Relaxed structures: Pm-3m RuAl(111) on Fm-3m ZrO2(111)

3 cells of RuAl(111) on 4 of ZrO2(111), with [11-2] along [10-1]; the film is strained by −1.5% and −1.5% in the plane and +1.3% along its normal. The learned potential PET-MAD placed the film on the substrate, for up to three pairs of terminations. DFT then relaxed up to 6 Å on each side of the interface, with the rest of the substrate held and the rest of the film rigid, and the same atoms of each slab alone.

The strained slab of Pm-3m RuAl(111) alone (21 Al and 21 Ru atoms), relaxed in r2SCAN+rVV10:
42
Lattice="7.1852 0 0 -3.5926 6.2226 0 0 0 24" pbc="T T F"
Ru 4.29 2.891 6.449
Ru 0.701 0.818 6.451
Ru 0.697 4.968 6.451
Al 5.489 0.819 7.225
Al 1.896 2.894 7.225
Al -1.698 4.965 7.225
Ru 3.092 0.817 8.024
Ru -0.499 2.892 8.026
Ru 3.093 4.967 8.026
Al 0.697 0.817 8.939
Al 4.29 2.891 8.938
Al 0.697 4.965 8.939
Ru 5.486 0.816 9.798
Ru 1.894 2.889 9.797
Ru -1.699 4.964 9.798
Al 3.092 0.817 10.65
Al -0.5 2.891 10.65
Al 3.092 4.966 10.65
Ru 0.698 0.818 11.508
Ru 4.29 2.892 11.507
Ru 0.698 4.966 11.508
Al 5.487 0.818 12.406
Al 1.895 2.892 12.406
Al -1.698 4.966 12.406
Ru 3.094 0.818 13.267
Ru -0.498 2.892 13.267
Ru 3.094 4.967 13.267
Al 0.699 0.818 14.135
Al 4.292 2.892 14.135
Al 0.699 4.966 14.135
Ru 5.489 0.818 14.995
Ru 1.897 2.892 14.995
Ru -1.696 4.966 14.995
Al 3.095 0.818 15.837
Al -0.497 2.892 15.837
Al 3.095 4.966 15.837
Ru 0.702 0.818 16.778
Ru 4.294 2.893 16.778
Ru 0.702 4.967 16.778
Al 5.492 0.818 17.5
Al 1.899 2.892 17.5
Al -1.694 4.966 17.5

The interface (21 Al, 56 O, 21 Ru and 28 Zr atoms), relaxed in r2SCAN+rVV10:
126
Lattice="7.1852 0 0 -3.5926 6.2226 0 0 0 46.08" pbc="T T F"
O 0.003 2.074 7.083
O 3.596 2.074 7.083
O -1.793 5.186 7.083
O 1.799 5.186 7.083
Zr 1.795 3.103 7.877
Zr 5.387 3.103 7.877
Zr -0.002 6.214 7.877
Zr 3.591 6.214 7.877
O 1.798 1.035 8.617
O 5.391 1.035 8.617
O 0.002 4.146 8.617
O 3.595 4.146 8.617
O -1.796 3.109 10.025
O 1.797 3.109 10.025
O -3.592 6.221 10.025
O 0.001 6.221 10.025
Zr 1.792 1.035 10.771
Zr 5.385 1.035 10.771
Zr -0.005 4.146 10.771
Zr 3.588 4.146 10.771
O 0.001 2.072 11.499
O 3.593 2.072 11.499
O -1.796 5.184 11.499
O 1.797 5.184 11.499
O 1.796 1.037 12.969
O 5.389 1.037 12.969
O 0 4.148 12.969
O 3.593 4.148 12.969
Zr 0 2.074 13.703
Zr 3.593 2.074 13.703
Zr -1.796 5.186 13.703
Zr 1.796 5.186 13.703
O 0 0 14.436
O 3.593 0 14.436
O -1.796 3.111 14.436
O 1.796 3.111 14.436
O 0 2.074 15.903
O 3.593 2.074 15.903
O -1.796 5.186 15.903
O 1.796 5.186 15.903
Zr 0 0 16.636
Zr 3.593 0 16.636
Zr -1.796 3.111 16.636
Zr 1.796 3.111 16.636
O 1.796 1.037 17.369
O 5.389 1.037 17.369
O 0 4.148 17.369
O 3.593 4.148 17.369
O 0 0 18.836
O 3.593 0 18.836
O -1.796 3.111 18.836
O 1.796 3.111 18.836
Zr 1.796 1.037 19.569
Zr 5.389 1.037 19.569
Zr 0 4.148 19.569
Zr 3.593 4.148 19.569
O 0 2.074 20.303
O 3.593 2.074 20.303
O -1.796 5.186 20.303
O 1.796 5.186 20.303
O 3.592 4.149 21.678
O 1.687 1.099 21.816
O 5.498 1.099 21.818
O 0.003 4.022 21.817
Zr 0 2.074 22.471
Zr 3.596 2.06 22.516
Zr -1.785 5.195 22.515
Zr 1.782 5.189 22.517
O 3.592 0 22.827
O 1.965 3.196 23.344
O 5.231 3.213 23.34
O 3.586 6.035 23.343
O -0.002 2.076 24.56
O 3.65 1.793 24.811
O 1.526 5.281 24.809
O -1.577 5.365 24.812
Zr 0.124 0.012 25.408
Zr 5.341 3.001 25.406
Zr 1.723 3.212 25.411
O 3.591 4.148 25.847
Zr 3.594 0.001 25.896
O 5.71 1.052 26.4
O 1.627 1.298 26.391
O -0.144 3.866 26.402
Al 5.846 0.131 28.013
Al 2.346 1.874 28.011
Ru 3.587 4.143 28.004
Al -1.011 4.223 28.012
Ru 3.6 0.007 28.86
Ru -0.004 2.082 28.87
Al 4.75 2.157 29.647
Al 1.287 4.151 29.645
Al -2.438 6.156 29.643
Ru 5.993 0.009 30.478
Ru 2.394 2.08 30.473
Ru -1.194 4.152 30.474
Al 0.004 2.081 31.405
Al 3.595 4.154 31.38
Al 3.596 0.008 31.456
Ru 1.197 0.001 32.239
Ru 4.792 2.087 32.239
Ru 1.207 4.156 32.238
Al 5.99 0.007 33.089
Al 2.396 2.08 33.087
Al -1.194 4.154 33.088
Ru 3.595 0.005 34
Ru 0.002 2.08 34
Ru 3.595 4.154 34
Al 1.2 0.005 34.871
Al 4.793 2.079 34.871
Al 1.2 4.154 34.871
Ru 5.992 0.005 35.707
Ru 2.4 2.079 35.707
Ru -1.193 4.154 35.707
Al 3.597 0.005 36.57
Al 0.004 2.08 36.57
Al 3.597 4.154 36.57
Ru 1.201 0.004 37.499
Ru 4.793 2.079 37.499
Ru 1.201 4.153 37.499
Al 5.992 0.004 38.298
Al 2.399 2.078 38.298
Al -1.193 4.152 38.298
Ru 3.599 0.002 39.032
Ru 0.007 2.076 39.032
Ru 3.599 4.15 39.032

The strained slab of Pm-3m RuAl(111) alone (21 Al and 21 Ru atoms), relaxed in r2SCAN+rVV10:
42
Lattice="7.1852 0 0 -3.5926 6.2226 0 0 0 25.6" pbc="T T F"
Al 5.999 0.008 7.298
Al 2.402 2.079 7.298
Al -1.191 4.159 7.298
Ru 3.601 0.004 7.992
Ru 0.005 2.08 7.992
Ru 3.598 4.151 7.992
Al 1.204 0.005 8.956
Al 4.797 2.079 8.958
Al 1.204 4.154 8.958
Ru 5.995 0.005 9.786
Ru 2.401 2.079 9.786
Ru -1.191 4.154 9.786
Al 3.6 0.006 10.636
Al 0.007 2.08 10.636
Al 3.6 4.154 10.636
Ru 1.204 0.005 11.521
Ru 4.797 2.079 11.522
Ru 1.204 4.153 11.522
Al 5.994 0.004 12.368
Al 2.401 2.078 12.368
Al -1.191 4.153 12.368
Ru 3.599 0.005 13.269
Ru 0.007 2.079 13.269
Ru 3.599 4.153 13.269
Al 1.205 0.004 14.14
Al 4.798 2.079 14.14
Al 1.205 4.153 14.14
Ru 5.997 0.004 14.975
Ru 2.404 2.079 14.975
Ru -1.188 4.153 14.975
Al 3.601 0.005 15.838
Al 0.008 2.079 15.838
Al 3.601 4.153 15.838
Ru 1.205 0.004 16.767
Ru 4.798 2.078 16.767
Ru 1.205 4.152 16.767
Al 5.996 0.003 17.566
Al 2.404 2.077 17.566
Al -1.189 4.152 17.566
Ru 3.604 0.001 18.301
Ru 0.011 2.075 18.301
Ru 3.604 4.15 18.301
